Relaxed point defects in Ag2InGaTe2Se2 (C2)

Each is one defect in a periodic cell, named by the atoms that it adds and removes. Nearby atoms may have rearranged, and its site needn't be the most stable one. Unless it was free, the lattice is the bulk crystal's, which may come from another functional.

One interstitial N atom (Ag12Ga6In6NSe12Te12, charge +1), relaxed in r2SCAN+rVV10:
49
Lattice="8.9067 5.9254 4.4916 8.9067 -5.9254 4.4916 8.6755 0 -8.7232" pbc="T T T"
Ag 8.78 -0.008 -8.628
Se 10.819 -1.43 -4.47
Ag 13.089 -0.11 -4.451
In 8.662 0.073 -4.369
Se 15.378 -1.418 -4.169
Se 15.499 4.42 -4.236
Ag 10.82 -2.836 -2.22
Te 13.092 1.466 -2.158
Ga 15.263 -2.582 -2.053
Te 8.835 1.732 -2.088
Te 13.222 -4.195 -2.04
Te 17.41 -4.126 -2.034
Ag 19.753 -2.723 -2.024
Te 17.668 1.6 -2.008
Ga 11.075 3.118 -2.042
Ag 15.297 3.058 -1.955
Ga 19.803 3.122 -2.001
N 14.893 -1.499 -0.469
Se 6.591 -1.545 -0.196
In 13.155 -0.263 0.004
Ag 8.764 -0.083 0.004
Ag 18.261 -0.137 -0.045
In 4.463 -0.006 -0.001
Se 11.059 4.43 0.002
Ag 13.274 5.854 0.026
Se 10.935 -1.603 0.209
In 22.333 0.083 0.233
Se 15.473 4.432 0.301
Se 20.312 -1.585 0.376
Se 16.135 -1.422 0.81
Te 13.199 -4.3 2.23
Ag 6.621 -2.761 2.196
Te 17.562 1.419 2.229
Te 13.351 1.453 2.24
Te 8.819 1.607 2.194
Te 4.506 1.676 2.227
Ga 11.026 -2.834 2.314
Ga 15.437 3.007 2.264
Te 8.912 -4.317 2.364
Ga 6.694 3.091 2.444
Ag 11.138 3.103 2.358
Ag 15.372 -2.826 2.898
Se 11.062 -1.477 4.332
In 8.9 0 4.432
Ag 13.282 -0.104 4.474
In 17.799 -0.032 4.617
Se 11.198 4.448 4.676
Se 15.571 -1.355 5.022
Te 13.266 1.605 6.665

One interstitial N atom (Ag12Ga6In6NSe12Te12, charge -2, atomic moments summing to 0.7 μB), relaxed in r2SCAN+rVV10:
49
Lattice="8.9067 5.9254 4.4916 8.9067 -5.9254 4.4916 8.6755 0 -8.7232" pbc="T T T"
Ag 13.149 -0.054 -4.357
Se 15.24 4.369 -4.445
Se 10.983 -1.555 -4.297
In 8.809 -0.068 -4.346
In 17.519 0.045 -4.221
Se 15.389 -1.506 -4.095
Ag 17.417 5.748 -4.129
Ag 4.365 -0.088 -3.96
Te 17.632 -4.279 -2.067
Ag 10.944 -3.07 -2.06
Ga 15.416 -2.87 -2.064
Ag 20.043 -2.828 -2.078
Te 8.842 1.568 -2.074
Te 13.127 1.608 -2.126
Ga 10.954 3.091 -2.141
Ag 15.495 3.066 -2.147
Te 22.018 1.606 -1.955
Te 13.32 -4.455 -1.855
Ga 19.826 3.067 -1.867
Te 17.739 1.48 -1.841
In 4.388 -0.234 -0.305
Se 10.947 4.42 -0.152
Se 15.385 -1.407 -0.139
Se 6.721 -1.497 0.084
In 13.149 -0.029 0.118
Se 10.991 -1.502 0.177
Ag 8.816 0.028 0.229
Se 15.589 4.41 0.157
Se 19.896 -1.558 0.279
In 22.025 -0.033 0.288
Ag 17.67 -0.147 0.445
Te 4.621 1.455 2.112
Ga 11.051 -2.808 2.223
Ga 6.674 3.036 2.207
Ag 6.828 -2.872 2.322
Ag 15.735 -2.481 2.267
Te 17.374 1.741 2.348
Te 8.98 1.785 2.324
Te 9.07 -4.49 2.356
Te 13.357 -3.939 2.351
Ga 14.835 3.532 2.379
N 13.184 4.535 2.353
Te 13.395 1.247 2.546
Ag 11.4 3.213 2.459
Se 10.89 -1.556 4.324
In 17.747 0.026 4.427
Se 15.573 -1.453 4.761
Ag 13.132 -0.353 4.85
Se 11.027 4.451 4.935

One interstitial N atom (Ag12Ga6In6NSe12Te12, atomic moments summing to 0.7 μB), relaxed in r2SCAN+rVV10:
49
Lattice="8.9067 5.9254 4.4916 8.9067 -5.9254 4.4916 8.6755 0 -8.7232" pbc="T T T"
Ag 8.776 -0.015 -8.588
Se 10.854 -1.415 -4.492
Ag 13.114 -0.08 -4.413
In 8.699 0.093 -4.317
Se 15.48 4.439 -4.272
Se 15.382 -1.438 -4.2
Ag 10.889 -2.747 -2.196
Te 13.126 1.53 -2.157
Te 13.194 -4.251 -2.065
Ag 19.728 -2.776 -2.059
Ga 15.211 -2.613 -2.086
Ga 11.043 3.09 -2.052
Te 17.377 -4.152 -2.007
Te 8.884 1.619 -1.988
Te 17.669 1.627 -2.013
Ag 15.329 3.131 -1.955
Ga 19.817 3.118 -2.006
N 14.82 -1.527 -0.562
Se 6.542 -1.556 -0.154
In 13.193 -0.246 -0.027
In 4.447 0.009 0.007
Ag 18.205 -0.039 0.014
Se 11.041 4.435 -0.018
Ag 13.273 5.831 0.03
Ag 8.755 -0.184 0.089
In 22.251 0.021 0.218
Se 10.979 -1.581 0.257
Se 15.503 4.454 0.331
Se 20.208 -1.599 0.355
Se 16.107 -1.455 0.72
Te 13.219 -4.313 2.23
Ag 6.65 -2.809 2.204
Te 13.366 1.473 2.219
Te 8.815 1.605 2.206
Te 4.512 1.685 2.236
Ga 11.05 -2.848 2.316
Te 17.619 1.549 2.296
Ga 15.455 3.021 2.292
Ag 11.138 3.109 2.335
Te 8.943 -4.344 2.388
Ga 6.697 3.118 2.406
Ag 15.406 -2.84 2.837
Se 11.06 -1.479 4.334
Ag 13.276 -0.091 4.448
In 8.894 -0.005 4.447
In 17.792 -0.002 4.593
Se 11.197 4.44 4.672
Se 15.576 -1.355 4.966
Te 13.269 1.587 6.664

One interstitial Fe atom (Ag12FeGa6In6Se12Te12, charge +2, atomic moments summing to 3.7 μB), loosely relaxed in r2SCAN+rVV10:
49
Lattice="8.9067 5.9254 4.4916 8.9067 -5.9254 4.4916 8.6755 0 -8.7232" pbc="T T T"
Te 13.187 1.632 -6.418
Se 10.89 -1.472 -4.457
Ag 13.171 -0.19 -4.39
In 8.769 0.055 -4.416
Se 15.299 4.407 -4.383
Se 15.441 -1.424 -4.039
Ga 10.863 3.091 -2.276
Te 17.562 -4.32 -2.174
Te 13.292 -4.297 -2.067
Ga 15.431 -2.827 -2.064
Ag 19.815 -2.751 -2.093
Ag 11.024 -2.742 -2.119
Te 8.792 1.56 -2.078
Te 13.092 1.596 -2.109
Te 17.686 1.651 -1.956
Ga 19.836 3.108 -2.018
Ag 15.379 3.162 -2.007
Se 11.024 4.429 -0.191
Se 6.604 -1.488 0.019
Se 15.441 -1.534 0.011
In 13.237 -0.186 0.114
Ag 8.827 -0.113 0.1
Ag 17.623 -0.118 0.132
In 4.412 -0.012 0.068
Fe 13.221 3.193 0.092
Ag 13.256 5.916 0.107
In 22.081 0.008 0.163
Se 11.039 -1.528 0.283
Se 19.894 -1.462 0.258
Se 15.462 4.387 0.442
Te 8.815 1.653 2.215
Ag 11.11 3.168 2.229
Te 13.213 -4.316 2.313
Ga 11.066 -2.833 2.337
Te 17.719 1.549 2.337
Te 13.421 1.627 2.324
Ga 6.65 3.105 2.277
Te 8.943 -4.323 2.447
Ag 15.461 -2.751 2.398
Ag 6.68 -2.747 2.391
Ga 15.635 3.08 2.53
Se 11.062 -1.438 4.331
In 8.916 0.067 4.485
Ag 8.9 5.671 4.486
Ag 13.295 -0.142 4.567
Se 11.191 4.398 4.647
Se 15.589 -1.471 4.732
In 17.682 0.071 4.673
Te 13.319 1.641 6.657

One interstitial Fe atom (Ag12FeGa6In6Se12Te12, charge +4, atomic moments summing to 3.7 μB), loosely relaxed in r2SCAN+rVV10:
49
Lattice="8.9067 5.9254 4.4916 8.9067 -5.9254 4.4916 8.6755 0 -8.7232" pbc="T T T"
Se 10.914 -1.449 -4.521
In 8.777 0.074 -4.368
Se 15.342 4.469 -4.405
Ag 13.127 -0.14 -4.239
Se 15.335 -1.564 -4.104
In 17.358 0.02 -4.094
Ag 11.058 -2.812 -2.282
Te 17.633 -4.289 -2.174
Te 13.177 1.716 -2.22
Ga 19.855 3.147 -2.065
Ga 15.465 -2.844 -2.049
Te 8.925 1.569 -2.017
Ga 10.991 3.162 -1.994
Ag 15.472 3.209 -2.024
Te 13.314 -4.306 -1.937
Te 17.72 1.639 -1.908
Ag 19.889 -3.008 -1.435
Se 6.538 -1.44 -0.064
In 13.496 0.031 -0.09
Se 15.521 -1.55 0.015
In 4.367 0.06 -0.006
Ag 8.811 -0.141 0.141
Se 10.966 4.41 0.082
Ag 13.164 5.763 0.144
Ag 17.649 -0.083 0.208
In 22.102 0.078 0.247
Se 11.165 -1.395 0.277
Se 15.492 4.523 0.29
Se 19.917 -1.365 0.524
Te 13.278 -4.283 2.224
Ga 11.076 -2.941 2.233
Ag 6.622 -2.772 2.226
Fe 11.077 0.166 2.194
Ga 6.53 3.303 2.216
Te 4.61 1.57 2.312
Te 8.759 1.592 2.284
Te 13.427 1.553 2.3
Te 17.645 1.669 2.324
Ga 15.62 3.298 2.349
Te 8.901 -4.295 2.368
Ag 15.574 -2.808 2.363
Ag 11.105 3.049 2.369
Se 11.021 -1.314 4.123
Ag 13.357 -0.102 4.521
Ag 8.918 5.775 4.451
Se 15.608 -1.445 4.64
In 17.767 0.053 4.582
Se 11.169 4.437 4.612
Te 13.285 1.594 6.653

One interstitial Fe atom (Ag12FeGa6In6Se12Te12, atomic moments summing to 3.6 μB), loosely relaxed in r2SCAN+rVV10:
49
Lattice="8.9067 5.9254 4.4916 8.9067 -5.9254 4.4916 8.6755 0 -8.7232" pbc="T T T"
Te 13.148 1.718 -6.367
Se 15.31 4.459 -4.552
Se 10.854 -1.569 -4.535
In 8.717 -0.034 -4.548
Ag 13.077 -0.222 -4.415
Ag 17.556 5.769 -4.201
Se 15.394 -1.459 -4
Ag 15.346 2.95 -2.403
Te 17.671 -4.2 -2.183
Te 8.826 1.445 -2.161
Te 13.055 1.464 -2.207
Ga 10.95 3.006 -2.156
Ag 11.24 -2.662 -2.135
Te 17.684 1.498 -2.083
Ga 19.805 3.009 -2.063
Te 13.361 -4.366 -2.044
Ga 15.465 -2.831 -2.009
Ag 19.869 -2.543 -1.966
Ga 7.278 -1.754 -1.681
Se 15.441 4.486 -0.277
Se 10.928 4.237 -0.056
Se 15.321 -1.506 0.03
Ag 8.675 -0.149 0.097
Ag 13.063 5.707 0.051
In 21.997 -0.075 0.2
In 4.311 0.041 0.162
In 13.118 -0.003 0.172
Se 10.992 -1.522 0.265
Ag 17.411 0.068 0.257
Se 19.75 -1.411 0.431
Se 6.409 -1.474 0.572
Fe 15.795 2.554 1.08
Te 8.877 1.651 2.201
Ga 6.676 3.08 2.171
Te 8.965 -4.453 2.298
Te 13.217 -4.473 2.255
Ga 11.076 -2.933 2.252
Ag 15.474 -2.894 2.29
Te 13.656 1.677 2.289
Te 17.854 1.673 2.431
Ag 11.275 3.05 2.358
Ag 6.618 -3.088 2.693
Se 11.101 -1.53 4.248
Ag 13.321 -0.126 4.334
In 8.919 -0.088 4.357
In 17.717 -0.14 4.507
Se 15.538 -1.564 4.607
Se 11.126 4.387 4.668
Te 13.231 1.458 6.619

One interstitial Fe atom (Ag12FeGa6In6Se12Te12, charge -2, atomic moments summing to 2 μB), loosely relaxed in r2SCAN+rVV10:
49
Lattice="8.9067 5.9254 4.4916 8.9067 -5.9254 4.4916 8.6755 0 -8.7232" pbc="T T T"
Se 15.459 4.564 -4.655
Se 10.9 -1.384 -4.523
Ag 13.291 -0.208 -4.513
In 8.638 -0.06 -4.408
Se 15.545 -1.513 -4.111
Ga 10.859 3.165 -2.593
Ag 19.718 -2.892 -2.291
Ag 15.208 3.223 -2.291
Te 17.437 -4.421 -2.184
Ag 10.863 -2.509 -2.13
Te 13.158 1.309 -2.137
Te 8.876 1.51 -2.129
Te 17.621 1.848 -2.111
Te 13.193 -3.971 -2.013
Ga 15.417 -2.752 -2.018
Ga 19.97 3 -1.949
Te 21.874 1.356 -1.525
Fe 12.604 3.609 -1.178
Se 19.677 -1.456 -0.1
Se 6.596 -1.532 -0.027
Ag 8.845 -0.198 0.024
Ag 17.629 0.136 0
Ag 13.243 -5.798 0.083
Se 15.586 -1.486 0.057
In 4.486 0.023 0.052
In 13.375 -0.106 0.197
Se 11.132 -1.456 0.335
Se 15.367 4.369 0.318
Se 11.085 4.518 0.329
In 22.032 -0.747 1.28
Te 8.84 1.553 2.155
Ga 6.769 3.158 2.17
Te 8.901 -4.197 2.343
Te 13.221 -4.229 2.35
Ag 6.388 -2.933 2.254
Te 4.578 1.704 2.254
Te 17.669 1.654 2.31
Ga 11.049 -2.752 2.357
Ag 15.559 -2.8 2.357
Ga 15.472 3.088 2.395
Te 13.397 1.521 2.482
Ag 11.098 3.069 2.531
Se 11.175 -1.336 4.321
Ag 9.093 5.749 4.317
In 8.947 0.052 4.493
Se 15.666 -1.434 4.623
In 17.841 0.054 4.594
Ag 13.476 0.081 4.842
Se 11.301 4.425 4.777

One interstitial Fe atom (Ag12FeGa6In6Se12Te12, charge -4), relaxed in r2SCAN+rVV10:
49
Lattice="8.9067 5.9254 4.4916 8.9067 -5.9254 4.4916 8.6755 0 -8.7232" pbc="T T T"
Se 11.227 -1.086 -4.737
Ag 13.769 -0.224 -4.745
Se 15.465 4.642 -4.606
Ag 17.694 -5.763 -4.16
In 8.493 -0.742 -4.099
In 17.735 0.047 -4.096
Se 15.759 -1.654 -4.004
Ag 10.736 -2.486 -2.605
Ga 10.907 3.097 -2.442
Ag 15.319 3.087 -2.36
Te 13.139 1.213 -2.266
Te 13.076 -3.976 -2.154
Ag 19.608 -2.858 -2.182
Te 8.874 1.501 -2.185
Te 17.735 1.857 -1.976
Ga 20.072 3.164 -1.972
Ga 15.444 -2.901 -1.888
Te 17.447 -4.519 -1.747
Te 21.886 1.399 -1.615
Fe 12.887 3.475 -1.221
Se 6.542 -1.413 -0.097
Ag 8.891 -0.09 0.04
In 4.464 0.121 0.029
Se 14.594 4.51 -0.042
Se 15.49 -1.481 0.106
Se 19.672 -1.379 0.08
In 13.258 -0.079 0.187
Ag 17.559 0.179 0.23
Se 11.112 3.741 0.216
Se 11.086 -1.555 0.28
In 22.034 -0.804 1.332
Ga 6.83 3.277 2.15
Ga 15.322 3.351 2.103
Te 13.122 -4.284 2.211
Ag 6.348 -2.792 2.172
Te 4.61 1.846 2.225
Te 8.838 -4.159 2.345
Te 8.836 1.545 2.288
Ag 15.494 -2.84 2.433
Ga 10.984 -2.721 2.405
Te 17.504 1.863 2.407
Te 13.478 1.431 2.514
Ag 11.209 2.924 2.746
Se 11.29 -1.335 4.383
Ag 21.231 0.179 4.362
In 18.372 0.122 4.499
Se 15.96 -1.38 4.619
Se 11.224 4.556 4.733
Ag 13.76 0.032 4.864

One interstitial Fe atom (Ag12FeGa6In6Se12Te12, charge -3, atomic moments summing to 1.3 μB), loosely relaxed in r2SCAN+rVV10:
49
Lattice="8.9067 5.9254 4.4916 8.9067 -5.9254 4.4916 8.6755 0 -8.7232" pbc="T T T"
Se 11.245 -1.18 -4.659
Se 15.46 4.704 -4.602
Ag 13.706 -0.229 -4.546
Se 15.77 -1.651 -4.098
In 17.696 0.091 -4.122
In 8.56 -0.753 -3.844
Ag 10.832 -2.566 -2.453
Ag 15.235 3.105 -2.468
Ga 10.828 3.328 -2.487
Te 13.211 -4.005 -2.155
Ag 19.573 -3.013 -2.243
Te 13.048 1.346 -2.208
Te 8.885 1.709 -2.172
Ga 15.564 -2.905 -2.01
Te 17.715 1.931 -2.033
Ga 20.096 3.165 -1.966
Te 17.443 -4.632 -1.715
Te 21.942 1.453 -1.61
Fe 12.677 3.638 -1.11
Se 6.631 -1.395 -0.203
Se 19.785 -1.371 -0.104
Ag 8.987 -0.006 -0.054
Se 15.533 -1.469 -0.008
In 4.465 0.053 0.041
Ag 17.619 0.136 0.041
Ag 13.209 -5.596 0.05
Ag 0.238 0.139 0.086
Se 11.131 -1.526 0.2
In 13.335 -0.06 0.156
Se 14.709 4.057 0.153
Se 11.143 4.592 0.369
In 22.038 -0.762 1.279
Ag 6.431 -2.874 1.983
Te 8.763 1.553 2.236
Te 8.883 -4.218 2.322
Ga 11.009 -2.736 2.29
Ag 15.548 -2.697 2.348
Te 4.545 1.711 2.292
Te 17.556 1.688 2.332
Ga 15.249 3.061 2.302
Ga 6.695 3.191 2.258
Te 13.226 -4.148 2.365
Ag 11.102 2.977 2.455
Te 13.307 1.331 2.583
Se 11.142 -1.442 4.354
In 17.824 0 4.56
Se 15.634 -1.456 4.703
Se 11.269 4.455 4.667
Ag 13.397 -0.086 4.943

One interstitial Fe atom (Ag12FeGa6In6Se12Te12, charge -1, atomic moments summing to 2.8 μB), loosely relaxed in r2SCAN+rVV10:
49
Lattice="8.9067 5.9254 4.4916 8.9067 -5.9254 4.4916 8.6755 0 -8.7232" pbc="T T T"
Te 13.143 1.703 -6.358
Se 10.818 -1.575 -4.526
In 8.634 -0.071 -4.521
Se 15.307 4.453 -4.549
Ag 13.045 -0.245 -4.406
Ag 17.542 5.789 -4.206
Se 15.382 -1.471 -4.01
Ag 15.318 2.952 -2.391
Te 17.678 -4.209 -2.156
Te 13.049 1.434 -2.198
Te 8.851 1.467 -2.161
Ga 10.966 3.014 -2.151
Ag 11.228 -2.676 -2.119
Te 17.655 1.487 -2.069
Te 13.362 -4.366 -2.049
Ga 15.47 -2.841 -2.014
Ag 19.879 -2.538 -1.995
Ga 19.781 3 -2.048
Ga 7.422 -1.696 -1.72
Se 15.356 4.477 -0.274
Se 15.302 -1.548 0.033
Se 10.94 4.196 -0.021
Ag 8.71 -0.116 0.127
Ag 13.02 5.722 0.074
In 22.002 -0.07 0.195
In 4.309 0.018 0.167
In 13.134 0.011 0.215
Ag 17.393 0.003 0.243
Se 11.003 -1.515 0.275
Se 19.775 -1.422 0.417
Se 6.418 -1.448 0.536
Fe 15.923 2.607 1.079
Te 8.906 1.701 2.218
Ga 6.671 3.078 2.165
Te 13.188 -4.455 2.277
Te 8.93 -4.441 2.286
Ga 11.039 -2.926 2.261
Ag 15.477 -2.9 2.332
Te 13.773 1.711 2.259
Te 17.883 1.616 2.389
Ag 11.391 3.013 2.383
Ag 6.574 -3.062 2.642
Se 11.08 -1.502 4.241
Ag 13.296 -0.09 4.249
In 8.888 -0.069 4.35
In 17.73 -0.157 4.479
Se 15.509 -1.54 4.626
Se 11.103 4.382 4.68
Te 13.203 1.439 6.599

One interstitial Fe atom (Ag12FeGa6In6Se12Te12, charge +1, atomic moments summing to 2.9 μB), relaxed in r2SCAN+rVV10:
49
Lattice="8.9067 5.9254 4.4916 8.9067 -5.9254 4.4916 8.6755 0 -8.7232" pbc="T T T"
Te 13.209 1.608 -6.413
Se 10.923 -1.425 -4.473
In 8.752 0.044 -4.384
Se 15.285 4.366 -4.38
Ag 13.2 -0.085 -4.267
Se 15.455 -1.411 -4.051
Ga 10.844 3.072 -2.256
Te 17.599 -4.367 -2.186
Ag 11.008 -2.759 -2.182
Te 13.312 -4.27 -2.112
Ga 15.486 -2.847 -2.095
Ag 19.838 -2.768 -2.126
Te 8.77 1.545 -2.057
Te 13.03 1.581 -2.002
Ga 19.821 3.109 -1.996
Ag 15.291 3.175 -1.972
Te 17.642 1.683 -1.948
Se 11.021 4.489 -0.266
Se 15.48 -1.594 -0.005
Se 6.622 -1.501 0.024
Ag 13.288 -5.819 0.104
In 13.243 -0.266 0.14
Ag 8.866 -0.129 0.135
Ag 17.641 -0.124 0.115
In 4.425 -0.045 0.078
Fe 13.235 3.365 0.133
Se 19.892 -1.508 0.239
In 22.069 -0.029 0.164
Se 11.023 -1.62 0.284
Se 15.501 4.418 0.477
Te 8.857 1.693 2.206
Ga 6.654 3.104 2.249
Ag 11.169 3.232 2.15
Te 17.709 1.532 2.336
Te 13.442 1.617 2.267
Te 13.182 -4.306 2.353
Ga 11.002 -2.867 2.362
Ag 6.635 -2.751 2.391
Ag 15.444 -2.754 2.424
Te 8.887 -4.362 2.464
Ga 15.636 3.072 2.513
Se 11.051 -1.422 4.323
Ag 13.274 -0.075 4.491
In 8.915 0.102 4.481
Ag 8.905 5.604 4.485
Se 11.209 4.356 4.638
Se 15.568 -1.435 4.736
In 17.726 0.044 4.657
Te 13.286 1.616 6.662

One interstitial Fe atom (Ag12FeGa6In6Se12Te12, charge +3, atomic moments summing to 4.5 μB), loosely relaxed in r2SCAN+rVV10:
49
Lattice="8.9067 5.9254 4.4916 8.9067 -5.9254 4.4916 8.6755 0 -8.7232" pbc="T T T"
Te 13.167 1.646 -6.397
Se 10.906 -1.493 -4.44
Ag 13.177 -0.196 -4.39
Ag 4.353 -0.007 -4.359
In 8.853 0.103 -4.42
Se 15.301 4.415 -4.386
Se 15.436 -1.431 -4.043
Ga 10.888 3.114 -2.251
Te 17.574 -4.314 -2.194
Te 13.283 -4.305 -2.059
Ag 11.008 -2.77 -2.1
Ga 15.425 -2.848 -2.075
Ag 19.808 -2.717 -2.069
Te 13.132 1.602 -2.08
Te 8.837 1.554 -2.05
Te 17.704 1.644 -1.959
Ga 19.845 3.112 -2.025
Ag 15.414 3.162 -2.033
Se 11.068 4.419 -0.126
Se 15.464 -1.558 0.004
Se 6.57 -1.482 -0.017
In 13.24 -0.268 0.101
Ag 8.796 -0.132 0.116
Ag 17.634 -0.126 0.117
In 4.393 0.015 0.076
Fe 13.249 3.16 0.111
In 22.094 0.028 0.154
Se 11.013 -1.538 0.275
Se 19.91 -1.443 0.291
Se 15.437 4.4 0.388
Te 8.791 1.648 2.206
Te 13.222 -4.294 2.316
Ga 11.066 -2.831 2.335
Te 13.371 1.606 2.3
Te 17.677 1.56 2.303
Ga 6.637 3.113 2.28
Ag 11.074 3.169 2.281
Te 8.942 -4.321 2.443
Ag 15.499 -2.775 2.384
Ag 6.697 -2.725 2.372
Ga 15.599 3.099 2.499
Se 11.049 -1.44 4.328
In 8.908 0.069 4.477
Ag 8.897 5.674 4.477
Ag 13.28 -0.168 4.599
Se 15.58 -1.487 4.712
In 17.626 0.105 4.656
Se 11.184 4.412 4.65
Te 13.336 1.656 6.642
